Relaxed structures from a DFT study of these cases:
- an O vacancy with added 2 H near the interface of amorphous Al2O3 on amorphous InGaZnO4
- an O vacancy near the interface of amorphous Al2O3 on amorphous InGaZnO4

They can include metastable forms and reference structures, such as a clean host or a free molecule. Learned potentials proposed many of the starting structures, and made any amorphous part.

A periodic cell (Al52Ga20H2In20O157Zn20, charge +4), relaxed in r2SCAN:
271
Lattice="11 0 0 0 11 0 0 0 25.6374" pbc="T T T"
Ga 8.402 3.687 0.206
H 5.541 0.423 0.295
O 0.436 9.841 0.367
O 7.706 9.786 0.422
In 2.641 4.129 0.463
In 3.777 7.385 0.459
Zn 3.382 0.792 0.716
O 1.526 7.439 0.736
O 5.906 7.379 0.899
In 10.929 6.069 0.964
Zn 8.124 0.698 1.149
O 9 5.163 1.143
In 9.501 9.004 1.057
Ga 5.865 5.428 1.192
O 5.889 3.256 1.268
O 3.99 5.495 1.306
O 9.164 2.438 1.487
Zn 0.087 2.845 1.603
O 3.053 2.45 1.653
O 0.615 0.97 1.814
Zn 1.594 9.007 1.901
O 4.748 0.308 2.065
O 0.925 4.48 2.113
O 3.437 8.496 2.324
Ga 5.618 1.92 2.444
O 9.675 7.403 2.507
O 9.145 10.472 2.575
O 7.271 1.321 3.006
O 6.477 5.621 3.013
Zn 8.594 5.621 3.007
Ga 10.735 0.195 3.203
Ga 2.894 2.103 3.408
Zn 8.768 2.567 3.431
O 1.18 6.759 3.518
O 0.612 9.547 3.503
In 4.361 9.888 3.548
Zn 3.082 7.125 3.793
O 4.694 2.569 3.915
Ga 1.442 4.929 3.851
Ga 10.729 7.811 3.943
O 6.246 9.189 3.999
Zn 5.158 4.577 4.107
O 9.32 4.201 4.223
O 2.939 0.404 4.296
In 7.718 10.657 4.261
O 1.702 3.047 4.352
O 3.34 5.245 4.362
O 10.144 1.327 4.543
In 6.422 7.221 4.493
O 3.277 8.66 5.02
H 3.358 0.697 5.134
O 8.304 6.749 5.102
Zn 1.521 9.449 5.265
Zn 0.001 2.998 5.508
O 6.411 3.885 5.468
O 6.527 0.68 5.721
Ga 5.61 2.243 5.659
O 0.876 4.956 5.719
O 10.911 8.085 5.721
O 8.942 9.987 5.762
In 8.485 4.746 6.063
O 5.25 6.696 6.115
In 2.731 3.974 6.235
O 3.932 2.117 6.449
O 0.992 10.619 6.735
In 9.947 0.554 6.774
Zn 0.47 6.491 6.793
In 8.906 8.13 6.817
O 9.559 2.72 6.929
In 4.038 8.162 6.958
O 1.328 2.577 7.093
Zn 2.468 0.914 7.222
O 4.244 10.272 7.259
O 9.629 6.147 7.437
Zn 5.711 5.363 7.515
O 1.897 7.66 7.593
In 6.444 10.742 7.644
O 4.023 4.389 7.789
O 7.074 8.69 7.775
O 7.452 4.504 7.859
Ga 0.92 9.235 8.019
O 8.429 0.414 8.259
O 6.012 1.868 8.387
In 8.02 2.574 8.532
Ga 4.34 2.675 8.5
O 10.198 8.855 8.509
In 0.246 3.088 8.806
O 3.285 1.141 9.036
O 10.961 0.98 9.094
Zn 8.636 5.508 9.086
O 4.239 8.266 9.071
Ga 3.914 10.171 9.16
O 5.899 6.077 9.352
O 2.015 9.744 9.416
Zn 2.334 7.508 9.61
O 9.475 3.786 9.659
In 6.346 8.126 9.703
O 5.708 10.412 9.752
O 1.702 3.89 10.013
Zn 1.588 0.528 10.059
Ga 10.029 7.884 10.138
O 8.349 7.056 10.227
In 9.389 0.171 10.265
O 4.535 3.39 10.31
O 0.533 6.891 10.366
Zn 6.02 1.268 10.49
O 7.906 1.703 10.543
Ga 4.761 5.249 10.502
O 3.235 6.344 10.826
Ga 2.898 2.994 11.188
O 9.738 9.358 11.228
O 2.158 1.391 11.623
In 1.204 5.294 11.649
In 9.138 2.946 11.736
O 3.398 9.348 11.817
O 5.905 8.482 11.948
Zn 7.556 6.36 12.036
Ga 4.229 7.512 12.014
O 10.136 0.979 12.117
O 5.458 5.924 12.129
O 5.195 1.228 12.21
O 0.005 3.562 12.326
O 8.168 4.628 12.445
Zn 4.957 10.342 12.419
O 2.842 4.175 12.566
Ga 0.817 1.278 12.871
Ga 9.784 9.006 13.051
O 8.294 7.833 13.226
Ga 2.239 9.119 13.268
O 0.496 8.281 13.372
Zn 4.344 4.849 13.495
O 3.198 7.367 13.498
O 0.457 5.598 13.616
Ga 5.986 1.992 13.651
O 7.873 2.16 13.67
Ga 6.671 8.482 13.788
O 1.437 10.768 13.778
O 5.904 3.791 13.98
Al 10.972 3.971 14.123
Al 7.716 4.109 14.074
O 6.213 10.233 14.072
O 0.492 2.216 14.412
O 9.498 10.077 14.516
Al 0.576 6.988 14.607
In 9.331 1.177 14.892
O 9.336 3.804 14.914
O 7.411 5.643 15.029
O 2.999 9.263 15.088
O 5.676 7.658 15.219
O 4.081 5.712 15.327
Al 3.555 7.535 15.312
O 5.32 1.494 15.354
Al 1.809 10.485 15.527
O 10.148 7.3 15.578
O 2.989 3.375 15.735
O 1.904 6.763 15.698
Al 6.155 10.974 15.683
Al 5.776 5.762 15.834
O 0.623 4.229 15.948
Al 2.394 5.04 16.038
Al 8.595 6.549 16.045
Al 9.771 9.049 15.981
Al 1.306 2.492 16.104
O 7.808 0.36 16.236
O 2.157 0.979 16.3
O 8.126 8.328 16.295
Al 4.544 2.797 16.369
O 0.389 9.734 16.365
O 10.428 1.902 16.656
Al 9.721 3.622 16.74
O 5.684 4.157 16.758
O 5.471 9.807 16.805
Al 6.46 8.273 16.9
O 8.883 5.214 17.212
O 8.008 2.889 17.287
O 3.887 7.691 17.272
O 6.612 6.449 17.365
Al 7.2 4.408 17.646
Al 7.877 1.226 17.777
O 2.434 5.219 17.808
Al 4.125 9.331 17.839
O 2.69 10.211 17.814
O 4.219 1.994 17.898
Al 2.573 1.075 18.15
O 1.487 2.614 18.05
Al 0.927 9.638 18.087
Al 2.663 6.88 18.311
O 10.277 3.58 18.541
O 1.321 7.979 18.54
O 6.418 0.656 18.601
O 10.152 9.148 18.608
Al 10.8 1.819 18.653
Al 1.144 4.315 18.705
O 6.697 8.575 18.674
O 0.795 0.26 18.851
O 9.203 0.839 18.866
O 0.126 5.768 19.037
Al 7.18 6.867 19.135
Al 9.421 5.102 19.256
O 8.916 6.888 19.3
Al 10.663 7.49 19.285
O 7.385 4.836 19.36
Al 5.033 1.628 19.457
Al 6.343 10.14 19.606
O 4.582 9.4 19.671
Al 9.357 10.28 19.702
O 3.344 0.952 19.905
O 3.446 6.735 19.908
O 1.972 4.214 20.342
O 5.958 6.539 20.401
O 0.404 1.969 20.467
O 5.88 2.936 20.464
O 7.839 9.954 20.522
Al 0.846 0.248 20.741
Al 4.76 7.818 20.733
Al 6.118 4.767 20.837
O 5.635 0.428 20.875
O 1.98 9.838 20.855
Al 3.678 10.504 20.921
O 9.648 4.775 20.989
O 0.013 7.572 21.022
Al 2.913 5.526 21.085
O 10.293 10.478 21.136
Al 1.31 3.023 21.47
Al 6.585 1.793 21.712
O 4.367 4.7 21.768
Al 10.964 5.845 21.8
Al 1.595 8.206 21.753
O 3.494 8.259 21.941
O 5.919 8.725 22.001
O 1.733 6.322 22.116
O 8.186 2.46 22.244
Al 7.467 9.582 22.204
O 7.066 4.987 22.429
O 2.675 2.442 22.541
Al 8.786 4.308 22.472
O 0.923 0.485 22.591
O 0.431 4.016 22.584
O 3.879 10.916 22.752
Al 4.13 3.361 22.912
Al 10.513 10.245 22.889
O 7.157 0.23 23.025
O 8.981 9.1 23.006
O 5.525 2.233 23.133
O 9.699 6.001 23.097
O 0.687 8.884 23.248
Al 2.44 0.813 23.293
Al 4.415 8.395 23.437
Al 5.43 0.149 23.652
Al 8.512 1.504 23.742
Al 6.477 5.964 23.835
Al 9.219 7.512 23.777
O 4.942 6.778 23.994
O 9.33 3.605 24.181
O 9.911 0.452 24.269
Al 0.125 3.791 24.257
O 7.545 7.322 24.351
O 5.498 9.498 24.453
O 2.968 8.547 24.604
O 4.121 3.577 24.675
Al 1.149 8.478 24.902
O 2.185 0.482 24.982
Al 5.774 2.867 25.096
O 1.024 5.032 25.11
O 7.498 2.049 25.151
O 6.657 4.699 25.157
O 10.24 7.681 25.222
O 5.148 1.003 25.253
O 0.548 2.46 25.315
Al 6.655 8.516 25.393
Al 0.471 0.666 25.549

A periodic cell (Al52Ga20H2In20O157Zn20, charge +4), relaxed in r2SCAN:
271
Lattice="11 0 0 0 11 0 0 0 25.6374" pbc="T T T"
Ga 8.363 3.674 0.124
O 7.658 9.567 0.32
O 0.395 9.91 0.31
In 2.601 4.021 0.421
Zn 3.57 0.89 0.462
O 5.891 7.176 0.78
In 10.743 5.975 1
In 9.484 9.039 1.049
Ga 5.794 5.213 1.078
O 8.832 5.189 1.113
In 3.801 7.389 1.055
Zn 8.03 0.807 1.157
O 5.816 3.14 1.17
O 3.925 5.343 1.328
H 5.564 10.62 1.434
O 9.11 2.525 1.498
O 1.799 8.061 1.536
O 3.075 2.334 1.628
Zn 0.016 2.844 1.626
O 0.455 0.932 1.777
O 4.885 0.037 1.994
Zn 1.538 10.022 2.016
O 0.831 4.491 2.144
Ga 5.488 1.875 2.397
O 9.714 7.359 2.424
H 1.587 7.515 2.362
O 8.928 10.532 2.466
O 6.352 5.49 2.908
O 7.152 1.393 3.023
Zn 8.392 5.66 2.984
O 4.294 7.826 3.086
Ga 10.453 0.281 3.203
Ga 2.686 1.857 3.35
O 2.594 0.001 3.427
Zn 8.597 2.702 3.414
O 0.273 9.607 3.543
O 1.228 6.731 3.623
In 4.251 9.826 3.834
O 4.509 2.267 3.907
Ga 1.345 4.809 3.896
Ga 10.704 7.781 3.903
Zn 5.013 4.505 3.984
O 9.185 4.31 4.211
In 6.123 7.302 4.224
O 1.511 2.855 4.283
O 6.198 9.397 4.297
Zn 3.08 6.968 4.424
In 7.694 10.836 4.404
O 9.84 1.421 4.463
O 3.206 4.999 4.473
O 7.999 6.827 4.966
O 2.986 8.767 5.235
O 6.241 3.873 5.345
Zn 1.224 9.525 5.263
Ga 5.485 2.226 5.62
Zn 10.888 2.847 5.574
O 0.755 4.849 5.733
O 10.758 8.006 5.689
O 8.951 10.065 5.842
O 6.568 0.817 5.898
In 8.237 4.868 5.959
O 4.982 6.737 5.981
In 2.622 3.879 6.304
O 3.9 2.131 6.543
In 8.738 8.155 6.741
Zn 0.321 6.435 6.775
O 0.918 10.6 6.829
In 9.897 0.455 7.115
O 1.271 2.459 7.121
O 9.542 2.582 7.055
In 3.974 8.216 7.061
Zn 2.558 0.783 7.192
O 9.425 6.173 7.335
Zn 5.541 5.408 7.441
O 4.161 10.311 7.375
O 1.786 7.572 7.628
O 6.921 8.694 7.749
In 6.337 10.772 7.746
O 3.909 4.405 7.838
O 7.3 4.481 7.763
Ga 0.856 9.157 8.053
O 8.289 0.359 8.462
O 5.936 1.873 8.534
Ga 4.26 2.679 8.537
O 10.103 8.838 8.478
In 7.934 2.587 8.556
In 0.151 3.086 8.804
Zn 8.469 5.535 9.014
O 3.216 1.128 9.092
O 4.164 8.27 9.146
O 10.813 0.984 9.205
O 5.825 6.091 9.286
Ga 3.829 10.163 9.341
O 1.917 9.715 9.459
O 9.368 3.854 9.63
Zn 2.239 7.47 9.626
In 6.3 8.136 9.717
O 5.648 10.402 9.855
Zn 1.5 0.536 10.032
O 1.617 3.906 9.993
Ga 9.939 7.92 10.139
O 8.262 7.081 10.203
O 4.456 3.405 10.332
O 0.434 6.909 10.371
In 9.262 0.219 10.46
Zn 5.942 1.338 10.536
Ga 4.697 5.259 10.462
O 7.843 1.793 10.635
O 3.175 6.349 10.838
Ga 2.807 3.019 11.188
O 9.708 9.372 11.282
O 2.071 1.409 11.594
In 1.162 5.338 11.648
In 9.098 3.045 11.751
O 3.432 9.381 11.776
Zn 7.504 6.406 12.043
Ga 4.232 7.513 12.002
O 5.928 8.458 11.983
O 5.42 5.918 12.078
O 10.067 1.028 12.297
O 5.159 1.243 12.26
O 10.947 3.66 12.307
Zn 5.017 10.339 12.432
O 8.123 4.693 12.48
O 2.798 4.197 12.566
Ga 0.82 1.273 12.913
Ga 9.81 8.998 13.115
O 8.318 7.83 13.258
Ga 2.283 9.15 13.256
O 0.54 8.308 13.375
Zn 4.317 4.855 13.493
O 3.226 7.405 13.498
O 0.519 5.644 13.646
Ga 5.973 2.035 13.669
O 7.851 2.22 13.711
Ga 6.709 8.493 13.834
O 1.485 10.787 13.787
O 5.885 3.833 14.012
Al 0.009 4.022 14.119
Al 7.717 4.138 14.108
O 6.266 10.251 14.075
O 0.638 2.334 14.373
Al 0.632 7.037 14.634
O 9.532 10.075 14.578
In 9.327 1.186 14.868
O 9.376 3.842 14.904
O 7.438 5.664 15.065
O 3.1 9.314 15.052
O 5.716 7.68 15.248
O 4.118 5.754 15.327
Al 3.622 7.584 15.318
O 5.346 1.507 15.365
Al 1.908 10.517 15.528
O 10.204 7.332 15.606
O 3.045 3.432 15.739
O 1.963 6.827 15.724
Al 6.194 10.992 15.691
Al 5.806 5.798 15.865
O 0.668 4.284 15.978
Al 2.443 5.094 16.047
Al 8.649 6.573 16.046
Al 1.37 2.541 16.071
Al 9.832 9.073 16.077
O 7.836 0.391 16.245
O 2.228 1.031 16.27
O 8.172 8.337 16.323
O 0.49 9.744 16.331
Al 4.597 2.836 16.361
O 10.497 1.933 16.591
Al 9.777 3.644 16.724
O 5.728 4.19 16.778
O 5.543 9.821 16.822
Al 6.524 8.297 16.958
O 8.936 5.239 17.215
O 8.055 2.903 17.286
O 3.953 7.735 17.282
O 6.65 6.473 17.403
Al 7.261 4.431 17.643
O 2.762 10.245 17.749
Al 7.904 1.238 17.798
O 2.507 5.262 17.82
O 4.291 2.004 17.878
Al 4.201 9.372 17.868
O 1.55 2.636 18.033
Al 1.017 9.654 18.035
Al 2.649 1.108 18.109
Al 2.731 6.928 18.315
O 10.341 3.597 18.523
O 1.382 8.018 18.544
O 10.185 9.156 18.489
Al 10.882 1.845 18.621
O 6.485 0.615 18.66
Al 1.187 4.349 18.667
O 6.779 8.587 18.737
O 0.865 0.255 18.823
O 9.306 0.887 18.802
O 0.166 5.801 18.986
Al 7.241 6.875 19.171
Al 9.48 5.117 19.255
Al 10.725 7.514 19.271
Al 5.11 1.615 19.421
O 7.481 4.843 19.358
O 8.979 6.909 19.366
Al 9.499 10.343 19.626
O 4.605 9.427 19.672
Al 6.417 10.075 19.776
O 3.386 0.976 19.878
O 3.478 6.822 19.931
O 1.983 4.261 20.322
O 0.484 1.964 20.44
O 5.965 2.933 20.393
O 5.987 6.502 20.392
O 8.025 10.179 20.52
Al 0.996 0.248 20.693
Al 6.179 4.744 20.789
Al 4.86 7.849 20.762
O 5.637 0.465 20.912
O 2.134 9.834 20.88
Al 3.809 10.575 20.933
O 9.774 4.738 20.988
Al 2.988 5.54 21.04
O 0.144 7.575 21.003
O 10.476 10.398 21.059
Al 1.382 3.028 21.443
O 6.183 8.852 21.588
Al 6.578 1.833 21.702
O 4.421 4.683 21.677
Al 1.725 8.204 21.735
Al 0.089 5.843 21.785
O 1.849 6.323 22.131
O 3.635 8.217 22.071
Al 7.657 9.593 22.129
O 8.262 2.313 22.244
O 7.221 4.897 22.327
Al 8.877 4.145 22.397
O 2.768 2.44 22.469
O 1.008 0.511 22.55
O 0.554 4.009 22.609
Al 10.666 10.239 22.819
O 3.946 10.92 22.77
Al 4.174 3.418 22.886
O 9.134 9.083 22.999
O 7.15 0.078 23.124
O 5.674 2.486 23.091
O 9.926 6.028 23.119
Al 2.525 0.841 23.26
O 0.851 8.913 23.276
Al 8.459 1.294 23.716
Al 6.639 5.795 23.75
Al 4.199 7.947 23.686
O 5.08 6.484 23.812
Al 9.373 7.494 23.772
Al 5.437 10.824 23.768
O 9.981 0.451 24.203
O 9.367 3.71 24.165
Al 0.138 3.925 24.26
O 7.686 7.18 24.285
O 5.389 9.149 24.392
O 4.064 3.491 24.66
O 2.158 0.475 24.942
O 2.877 8.067 24.896
Al 5.75 2.665 24.971
Al 1.133 8.524 24.973
O 5.194 0.914 25.131
O 7.577 1.945 25.142
O 6.689 4.55 25.089
O 1.02 5.162 25.198
O 0.595 2.565 25.329
O 10.457 7.655 25.277
Al 6.672 8.277 25.285
Al 0.433 0.738 25.43

A periodic cell (Al52Ga20H2In20O157Zn20, charge +4), relaxed in r2SCAN:
271
Lattice="11 0 0 0 11 0 0 0 25.6374" pbc="T T T"
Zn 3.406 1.433 0.207
Ga 8.336 3.615 0.164
O 7.787 9.595 0.202
O 0.38 9.913 0.262
In 2.587 4.285 0.41
O 5.973 7.247 0.79
H 5.494 0.316 0.967
Zn 7.824 0.519 1.018
In 10.646 5.966 0.996
In 3.882 7.531 1.043
O 8.745 5.17 1.137
Ga 5.856 5.287 1.081
In 9.545 9.069 1.083
O 5.858 3.222 1.185
O 3.984 5.482 1.289
O 9.056 2.445 1.507
O 1.844 8.123 1.495
O 2.878 2.583 1.565
Zn 0.025 2.83 1.582
O 0.441 0.914 1.725
O 5.911 0.292 1.875
Zn 1.606 10.105 1.928
O 0.744 4.527 2.159
H 1.628 7.572 2.311
O 9.718 7.393 2.429
Ga 5.862 2.041 2.534
O 8.864 10.575 2.521
O 6.356 5.554 2.935
O 2.945 0.106 2.987
Zn 8.373 5.708 3.022
O 4.353 7.919 3.08
Ga 10.45 0.296 3.168
Ga 2.823 1.964 3.265
Zn 8.851 2.801 3.431
O 0.367 9.665 3.512
O 1.274 6.77 3.596
O 7.206 1.862 3.738
O 4.587 2.395 3.843
In 4.337 9.899 3.846
Ga 1.347 4.838 3.896
Ga 10.768 7.822 3.869
Zn 5.019 4.58 4.012
O 9.274 4.46 4.234
O 1.635 2.866 4.29
In 6.15 7.379 4.263
O 3.209 5.072 4.446
Zn 3.113 7.047 4.412
O 6.246 9.484 4.374
O 10.005 1.465 4.463
In 7.732 10.96 4.518
O 8.005 6.892 5.017
O 3.008 8.887 5.208
Zn 1.192 9.516 5.318
O 6.14 4.056 5.518
Ga 5.613 2.282 5.583
Zn 0.015 2.784 5.623
O 0.8 4.842 5.738
O 10.79 8.021 5.66
O 9.036 10.108 5.863
In 8.301 4.926 5.985
O 4.951 6.797 5.953
O 6.58 0.834 6.062
In 2.697 3.861 6.254
O 3.99 2.131 6.504
Zn 0.362 6.444 6.751
In 8.768 8.198 6.755
O 0.962 10.614 6.873
O 1.357 2.455 7.144
O 9.621 2.562 7.093
In 3.984 8.255 7.07
In 9.943 0.441 7.211
Zn 2.654 0.779 7.206
Zn 5.579 5.329 7.354
O 9.48 6.224 7.351
O 4.159 10.317 7.458
O 1.815 7.602 7.615
O 3.914 4.406 7.844
O 7.397 4.48 7.785
O 6.952 8.727 7.77
In 6.329 10.796 7.854
Ga 0.894 9.178 8.097
O 8.313 0.36 8.531
Ga 4.28 2.686 8.533
O 10.132 8.872 8.496
O 5.966 1.908 8.608
In 7.981 2.587 8.579
In 0.199 3.094 8.805
Zn 8.54 5.541 9.029
O 3.244 1.153 9.119
O 5.839 6.077 9.213
O 4.187 8.256 9.166
O 10.831 1.001 9.264
Ga 3.837 10.131 9.45
O 1.928 9.716 9.517
Zn 2.255 7.431 9.607
O 9.421 3.862 9.651
In 6.326 8.1 9.701
O 5.656 10.411 9.934
Zn 1.536 0.561 10.036
O 1.635 3.938 10.005
O 8.29 7.086 10.208
Ga 9.959 7.946 10.157
O 4.471 3.418 10.341
Ga 4.719 5.268 10.41
O 0.448 6.919 10.37
In 9.269 0.238 10.524
Zn 5.941 1.425 10.572
O 7.863 1.822 10.675
O 3.194 6.342 10.832
Ga 2.824 3.044 11.193
O 9.721 9.381 11.319
O 2.083 1.438 11.602
In 1.175 5.354 11.662
O 3.477 9.397 11.745
In 9.124 3.078 11.758
O 5.443 5.915 12.037
Zn 7.519 6.419 12.045
Ga 4.262 7.511 11.981
O 5.967 8.439 11.988
O 5.162 1.254 12.282
O 10.973 3.666 12.322
O 10.062 1.038 12.377
Zn 5.099 10.336 12.381
O 8.135 4.708 12.491
O 2.798 4.208 12.585
Ga 0.84 1.301 12.92
Ga 9.83 8.998 13.156
Ga 2.316 9.164 13.232
O 8.345 7.817 13.283
O 0.568 8.32 13.382
Zn 4.337 4.867 13.464
O 3.251 7.424 13.476
Ga 5.977 2.049 13.684
O 7.851 2.236 13.739
O 0.521 5.663 13.656
Ga 6.733 8.486 13.846
O 1.511 10.797 13.762
O 5.888 3.849 14.016
Al 0.024 4.038 14.132
Al 7.725 4.143 14.113
O 6.295 10.247 14.066
O 0.663 2.354 14.382
Al 0.644 7.057 14.646
O 9.541 10.055 14.628
In 9.332 1.162 14.845
O 9.388 3.87 14.905
O 3.126 9.325 15.038
O 7.438 5.664 15.072
O 5.716 7.677 15.245
O 4.12 5.757 15.309
Al 3.637 7.591 15.301
O 5.344 1.503 15.37
Al 1.925 10.525 15.497
O 10.225 7.335 15.637
O 3.048 3.435 15.741
O 1.982 6.839 15.722
Al 6.197 10.987 15.678
Al 5.801 5.792 15.858
O 0.677 4.294 15.989
Al 2.454 5.1 16.04
Al 8.666 6.568 16.029
Al 1.378 2.548 16.07
O 7.831 0.393 16.238
Al 9.844 9.068 16.16
O 2.231 1.03 16.264
O 8.167 8.315 16.321
O 0.529 9.733 16.304
Al 4.594 2.835 16.357
O 10.489 1.933 16.58
Al 9.763 3.641 16.717
O 5.718 4.187 16.774
O 5.551 9.816 16.813
Al 6.521 8.284 16.951
O 8.925 5.243 17.219
O 8.043 2.911 17.279
O 3.952 7.736 17.281
O 6.622 6.463 17.412
Al 7.248 4.44 17.636
Al 7.888 1.245 17.782
O 2.508 5.264 17.816
O 2.778 10.253 17.755
O 4.282 2.011 17.876
Al 4.209 9.37 17.855
O 1.543 2.631 18.026
Al 1.043 9.656 18
Al 2.648 1.111 18.098
Al 2.721 6.932 18.303
O 10.145 9.148 18.382
O 10.33 3.591 18.513
O 1.368 8.025 18.535
Al 10.866 1.837 18.593
Al 1.172 4.35 18.64
O 6.472 0.624 18.653
O 6.772 8.586 18.731
O 0.849 0.243 18.793
O 9.29 0.876 18.779
O 0.147 5.801 18.944
Al 9.465 5.117 19.234
Al 7.224 6.87 19.165
Al 10.711 7.507 19.238
Al 5.093 1.618 19.416
O 7.464 4.84 19.356
O 8.964 6.914 19.361
Al 9.469 10.318 19.574
O 4.6 9.424 19.662
Al 6.404 10.082 19.754
O 3.371 0.978 19.871
O 3.449 6.822 19.931
O 1.944 4.264 20.313
O 0.456 1.946 20.414
O 5.932 2.934 20.401
O 5.959 6.495 20.379
O 8.006 10.18 20.506
Al 0.967 0.226 20.651
Al 6.158 4.741 20.779
Al 4.841 7.846 20.75
O 5.617 0.461 20.904
O 2.127 9.828 20.864
Al 3.797 10.572 20.912
O 9.756 4.741 20.97
Al 2.961 5.533 21.036
O 0.141 7.56 20.97
O 10.466 10.335 20.994
Al 1.336 3.021 21.419
O 6.161 8.836 21.592
Al 6.547 1.83 21.704
O 4.386 4.675 21.694
Al 1.714 8.192 21.718
Al 0.069 5.839 21.767
O 1.828 6.313 22.135
O 3.621 8.214 22.06
Al 7.626 9.596 22.115
O 8.227 2.325 22.23
O 7.195 4.904 22.308
O 2.723 2.424 22.45
Al 8.852 4.162 22.386
O 0.949 0.487 22.497
O 0.511 3.993 22.598
Al 10.629 10.211 22.771
O 3.915 10.918 22.757
Al 4.127 3.395 22.885
O 9.111 9.075 22.962
O 7.107 0.09 23.113
O 5.626 2.464 23.107
O 9.904 6.026 23.1
Al 2.461 0.808 23.199
O 0.825 8.894 23.256
Al 8.434 1.305 23.694
Al 6.628 5.807 23.732
Al 4.21 7.97 23.669
O 5.071 6.499 23.827
Al 9.371 7.5 23.759
Al 5.39 10.853 23.768
O 9.94 0.439 24.151
O 9.304 3.722 24.168
Al 0.078 3.915 24.245
O 7.684 7.185 24.26
O 5.401 9.176 24.393
O 3.991 3.436 24.687
O 2.1 0.502 24.886
O 2.888 8.092 24.869
Al 5.768 2.712 24.978
Al 1.132 8.515 24.958
O 7.527 1.922 25.122
O 6.659 4.551 25.051
O 5.109 0.928 25.169
O 0.935 5.186 25.174
O 0.49 2.553 25.293
O 10.447 7.648 25.275
Al 6.719 8.321 25.256
Al 0.371 0.74 25.38
